Relaxed surfaces of TaAg3Se2Te2 (F-43m)

Miller indices refer to the conventional cell with roughly a = 12.6 Å. A slab's termination, or an adsorbate's site, needn't be the most stable one. Unless it was free, the lattice is the bulk crystal's, which may come from another functional.

A (100) slab with O added as an adsorbate (12 Ag, 1 O, 8 Se, 4 Ta and 8 Te atoms), relaxed in r2SCAN+rVV10 with the first 21 atoms held:
33
Lattice="8.8427 0 0 0 8.8427 0 0 0 27.4242" pbc="T T F"
Ag 0 0 6.483
Se 2.509 4.421 7.809
Se 6.334 4.421 7.809
Te 2.26 0 7.856
Te 6.583 0 7.856
Ag 2.164 2.314 9.318
Ag 6.679 2.314 9.318
Ta 4.421 4.421 9.294
Ag 2.164 6.529 9.318
Ag 6.679 6.529 9.318
Ta 0 0 9.419
Se 4.421 2.398 10.719
Se 4.421 6.445 10.719
Te 0 2.212 10.95
Te 0 6.631 10.95
Ag 4.421 4.421 12.395
Ag 0 0 12.529
Te 2.209 4.421 13.974
Te 6.633 4.421 13.974
Se 2.023 0 14.205
Se 6.819 0 14.205
O 3.095 5.71 15.292
Ta 0.012 0.06 15.645
Ag 6.712 2.225 15.599
Ag 2.13 2.267 15.563
Ag 6.865 6.573 15.61
Ta 4.543 4.542 15.683
Ag 2.567 7.7 16.588
Se 0.01 1.994 17.094
Te 4.426 2.183 17.136
Se 0.103 7.046 17.176
Te 4.936 6.74 17.541
Ag 4.619 4.363 18.606

A (100) slab with O added as an adsorbate (12 Ag, 1 O, 8 Se, 4 Ta and 8 Te atoms), relaxed in r2SCAN+rVV10 with the first 21 atoms held:
33
Lattice="8.8427 0 0 0 8.8427 0 0 0 27.4242" pbc="T T F"
Ag 0 0 6.483
Se 2.509 4.421 7.809
Se 6.334 4.421 7.809
Te 2.26 0 7.856
Te 6.583 0 7.856
Ag 2.164 2.314 9.318
Ag 6.679 2.314 9.318
Ta 4.421 4.421 9.294
Ag 2.164 6.529 9.318
Ag 6.679 6.529 9.318
Ta 0 0 9.419
Se 4.421 2.398 10.719
Se 4.421 6.445 10.719
Te 0 2.212 10.95
Te 0 6.631 10.95
Ag 4.421 4.421 12.395
Ag 0 0 12.529
Te 2.209 4.421 13.974
Te 6.633 4.421 13.974
Se 2.023 0 14.205
Se 6.819 0 14.205
Ag 2.214 2.254 15.547
Ag 6.631 2.254 15.546
Ta 4.421 4.433 15.508
Ag 2.183 6.606 15.539
Ag 6.653 6.608 15.535
Ta -0.001 8.731 15.722
Se 0 2.393 16.896
Se 8.838 6.582 16.905
Te 4.422 2.172 17.106
Te 4.419 6.698 17.084
O 0.002 0.617 17.494
Ag 4.422 4.441 18.457

A (100) slab with O added as an adsorbate (12 Ag, 1 O, 8 Se, 4 Ta and 8 Te atoms), relaxed in r2SCAN+rVV10 with the first 21 atoms held:
33
Lattice="8.8427 0 0 0 8.8427 0 0 0 27.4242" pbc="T T F"
Ag 0 0 6.483
Se 2.509 4.421 7.809
Se 6.334 4.421 7.809
Te 2.26 0 7.856
Te 6.583 0 7.856
Ag 2.164 2.314 9.318
Ag 6.679 2.314 9.318
Ta 4.421 4.421 9.294
Ag 2.164 6.529 9.318
Ag 6.679 6.529 9.318
Ta 0 0 9.419
Se 4.421 2.398 10.719
Se 4.421 6.445 10.719
Te 0 2.212 10.95
Te 0 6.631 10.95
Ag 4.421 4.421 12.395
Ag 0 0 12.529
Te 2.209 4.421 13.974
Te 6.633 4.421 13.974
Se 2.023 0 14.205
Se 6.819 0 14.205
Ag 2.48 2.235 15.423
Ta 4.428 4.483 15.535
Ag 6.667 6.608 15.548
Ag 6.679 2.308 15.59
Ag 2.135 6.603 15.55
Ta 0.003 8.76 15.741
O 0.945 1.176 16.903
Se 8.829 6.712 17.011
Te 4.406 6.787 17.044
Te 4.472 2.27 17.208
Se 8.081 1.541 17.615
Ag 4.431 4.583 18.486

A (100) slab with O added as an adsorbate (12 Ag, 1 O, 8 Se, 4 Ta and 8 Te atoms), relaxed in r2SCAN+rVV10 with the first 21 atoms held:
33
Lattice="8.8427 0 0 0 8.8427 0 0 0 27.4242" pbc="T T F"
Ag 0 0 6.483
Se 2.509 4.421 7.809
Se 6.334 4.421 7.809
Te 2.26 0 7.856
Te 6.583 0 7.856
Ag 2.164 2.314 9.318
Ag 6.679 2.314 9.318
Ta 4.421 4.421 9.294
Ag 2.164 6.529 9.318
Ag 6.679 6.529 9.318
Ta 0 0 9.419
Se 4.421 2.398 10.719
Se 4.421 6.445 10.719
Te 0 2.212 10.95
Te 0 6.631 10.95
Ag 4.421 4.421 12.395
Ag 0 0 12.529
Te 2.209 4.421 13.974
Te 6.633 4.421 13.974
Se 2.023 0 14.205
Se 6.819 0 14.205
Ag 1.921 6.595 15.535
Ta 0.02 0.14 15.641
Ag 2.173 2.245 15.599
Ag 6.517 2.153 15.551
Ta 4.371 4.33 15.58
Ag 6.966 6.639 15.64
O 3.977 5.718 16.752
Se 8.816 2.132 17.067
Te 4.35 2.247 17.226
Ag 7.112 4.239 17.275
Se 0.18 7.227 17.294
Te 5.494 6.28 18.038

A (100) slab (12 Ag, 8 Se, 4 Ta and 8 Te atoms), relaxed in r2SCAN+rVV10 with the first 21 atoms held:
32
Lattice="8.8427 0 0 0 8.8427 0 0 0 27.4242" pbc="T T F"
Ag 0 0 6.483
Se 2.509 4.421 7.809
Se 6.334 4.421 7.809
Te 2.26 0 7.856
Te 6.583 0 7.856
Ag 2.164 2.314 9.318
Ag 6.679 2.314 9.318
Ta 4.421 4.421 9.294
Ag 2.164 6.529 9.318
Ag 6.679 6.529 9.318
Ta 0 0 9.419
Se 4.421 2.398 10.719
Se 4.421 6.445 10.719
Te 0 2.212 10.95
Te 0 6.631 10.95
Ag 4.421 4.421 12.395
Ag 0 0 12.529
Te 2.209 4.421 13.974
Te 6.633 4.421 13.974
Se 2.023 0 14.205
Se 6.819 0 14.205
Ta 4.421 4.422 15.507
Ag 2.105 2.258 15.609
Ag 6.734 2.257 15.607
Ag 2.11 6.585 15.606
Ag 6.729 6.588 15.606
Ta 0 8.841 15.631
Se 8.841 1.908 17.119
Te 4.42 2.159 17.068
Te 4.42 6.68 17.074
Se 8.841 6.929 17.114
Ag 4.394 4.417 18.444

A (100) slab with S added as an adsorbate (12 Ag, 1 S, 8 Se, 4 Ta and 8 Te atoms), relaxed in r2SCAN+rVV10 with the first 21 atoms held:
33
Lattice="8.8427 0 0 0 8.8427 0 0 0 27.4242" pbc="T T F"
Ag 0 0 6.483
Se 2.509 4.421 7.809
Se 6.334 4.421 7.809
Te 2.26 0 7.856
Te 6.583 0 7.856
Ag 2.164 2.314 9.318
Ag 6.679 2.314 9.318
Ta 4.421 4.421 9.294
Ag 2.164 6.529 9.318
Ag 6.679 6.529 9.318
Ta 0 0 9.419
Se 4.421 2.398 10.719
Se 4.421 6.445 10.719
Te 0 2.212 10.95
Te 0 6.631 10.95
Ag 4.421 4.421 12.395
Ag 0 0 12.529
Te 2.209 4.421 13.974
Te 6.633 4.421 13.974
Se 2.023 0 14.205
Se 6.819 0 14.205
Ta 4.421 4.486 15.514
Ta 0 0.014 15.634
Ag 2.097 2.266 15.617
Ag 6.745 2.266 15.619
Ag 2.048 6.561 15.609
Ag 6.787 6.565 15.604
Te 4.42 6.927 16.878
Se 0 1.915 17.127
Te 4.42 2.244 17.058
Se 8.839 6.956 17.138
Ag 4.439 4.332 18.589
S 4.453 6.575 19.258

A (100) slab with S added as an adsorbate (12 Ag, 1 S, 8 Se, 4 Ta and 8 Te atoms), relaxed in r2SCAN+rVV10 with the first 21 atoms held:
33
Lattice="8.8427 0 0 0 8.8427 0 0 0 27.4242" pbc="T T F"
Ag 0 0 6.483
Se 2.509 4.421 7.809
Se 6.334 4.421 7.809
Te 2.26 0 7.856
Te 6.583 0 7.856
Ag 2.164 2.314 9.318
Ag 6.679 2.314 9.318
Ta 4.421 4.421 9.294
Ag 2.164 6.529 9.318
Ag 6.679 6.529 9.318
Ta 0 0 9.419
Se 4.421 2.398 10.719
Se 4.421 6.445 10.719
Te 0 2.212 10.95
Te 0 6.631 10.95
Ag 4.421 4.421 12.395
Ag 0 0 12.529
Te 2.209 4.421 13.974
Te 6.633 4.421 13.974
Se 2.023 0 14.205
Se 6.819 0 14.205
Ag 2.135 2.289 15.526
Ag 6.709 2.301 15.547
Ta 4.42 4.425 15.519
Ag 2.221 6.619 15.532
Ag 6.619 6.614 15.528
Ta 8.833 8.685 15.763
Se 8.84 6.569 16.891
Te 4.422 2.152 17.039
Te 4.422 6.673 17.124
S 7.728 1.141 17.52
Se 1.131 1.233 17.68
Ag 4.409 4.388 18.455

A (100) slab with S added as an adsorbate (12 Ag, 1 S, 8 Se, 4 Ta and 8 Te atoms), relaxed in r2SCAN+rVV10 with the first 21 atoms held:
33
Lattice="8.8427 0 0 0 8.8427 0 0 0 27.4242" pbc="T T F"
Ag 0 0 6.483
Se 2.509 4.421 7.809
Se 6.334 4.421 7.809
Te 2.26 0 7.856
Te 6.583 0 7.856
Ag 2.164 2.314 9.318
Ag 6.679 2.314 9.318
Ta 4.421 4.421 9.294
Ag 2.164 6.529 9.318
Ag 6.679 6.529 9.318
Ta 0 0 9.419
Se 4.421 2.398 10.719
Se 4.421 6.445 10.719
Te 0 2.212 10.95
Te 0 6.631 10.95
Ag 4.421 4.421 12.395
Ag 0 0 12.529
Te 2.209 4.421 13.974
Te 6.633 4.421 13.974
Se 2.023 0 14.205
Se 6.819 0 14.205
Ag 2.304 2.224 15.518
Ag 6.539 2.224 15.517
Ta 4.422 4.461 15.515
Ag 2.172 6.6 15.539
Ag 6.671 6.6 15.539
Ta 0 8.779 15.718
Se 0 2.511 16.724
Se 0 6.603 16.907
Te 4.422 6.751 17.054
Te 4.422 2.222 17.172
S 8.84 0.643 17.965
Ag 4.433 4.524 18.468

A (100) slab with S added as an adsorbate (12 Ag, 1 S, 8 Se, 4 Ta and 8 Te atoms, net moment 1.7 μB), relaxed in r2SCAN+rVV10 with the first 21 atoms held:
33
Lattice="8.8427 0 0 0 8.8427 0 0 0 27.4242" pbc="T T F"
Ag 0 0 6.483
Se 2.509 4.421 7.809
Se 6.334 4.421 7.809
Te 2.26 0 7.856
Te 6.583 0 7.856
Ag 2.164 2.314 9.318
Ag 6.679 2.314 9.318
Ta 4.421 4.421 9.294
Ag 2.164 6.529 9.318
Ag 6.679 6.529 9.318
Ta 0 0 9.419
Se 4.421 2.398 10.719
Se 4.421 6.445 10.719
Te 0 2.212 10.95
Te 0 6.631 10.95
Ag 4.421 4.421 12.395
Ag 0 0 12.529
Te 2.209 4.421 13.974
Te 6.633 4.421 13.974
Se 2.023 0 14.205
Se 6.819 0 14.205
Ta 4.423 4.43 15.523
Ta 0 0.006 15.631
Ag 2.106 2.257 15.618
Ag 6.737 2.256 15.619
Ag 2.091 6.585 15.617
Ag 6.753 6.586 15.617
Se 0 1.905 17.126
Te 4.42 2.263 17.108
Te 4.42 6.609 17.092
Se 0.001 6.96 17.138
Ag 4.385 4.442 18.66
S 4.361 4.438 20.953
